Relaxed structures: P63/mmc GaS(0001) on P63/mmc Sc2O2S(0001)

1 cell of GaS(0001) on 1 of Sc2O2S(0001), with [2-1-10] along [11-20]; the film is strained by −1.4% and −1.4% in the plane and +1.1% along its normal. The learned potential PET-MAD placed the film on the substrate, for up to three pairs of terminations. DFT then relaxed up to 6 Å on each side of the interface, with the rest of the substrate held and the rest of the film rigid, and the same atoms of each slab alone.

The interface (6 Ga, 6 O, 9 S and 6 Sc atoms), relaxed in r2SCAN+rVV10:
27
Lattice="3.5274 0 0 -1.7637 3.0548 0 0 0 53.76" pbc="T T F"
O -0.003 2.038 6.892
Sc 1.759 1.018 7.469
S 1.76 3.054 9.252
Sc 1.76 1.016 11.04
O -0.004 2.036 11.556
O 1.764 1.018 13.187
Sc 0 2.036 13.71
S 0 0 15.503
Sc 0 2.036 17.295
O 1.764 1.018 17.819
O -0.001 2.036 19.442
Sc 1.763 1.018 19.962
S 1.762 3.054 21.75
Sc 1.76 1.016 23.537
O -0.003 2.035 24.087
S 1.755 1.012 26.628
Ga 1.754 3.048 27.713
Ga 1.754 3.047 30.148
S 1.754 1.011 31.243
S 1.754 3.049 34.429
Ga 1.754 1.012 35.527
Ga 1.754 1.012 37.964
S 1.753 3.049 39.062
S 1.753 1.01 42.248
Ga 1.754 3.046 43.346
Ga 1.752 3.048 45.79
S 1.752 1.012 46.891

The strained slab of P63/mmc GaS(0001) alone (6 Ga and 6 S atoms), relaxed in r2SCAN+rVV10:
12
Lattice="3.5274 0 0 -1.7637 3.0548 0 0 0 33.6" pbc="T T F"
S 1.752 1.007 6.654
Ga 1.752 3.043 7.756
Ga 1.754 3.042 10.199
S 1.753 1.006 11.297
S 1.752 3.044 14.484
Ga 1.752 1.008 15.581
Ga 1.752 1.008 18.018
S 1.752 3.044 19.116
S 1.752 1.005 22.302
Ga 1.753 3.041 23.401
Ga 1.751 3.044 25.845
S 1.751 1.008 26.945
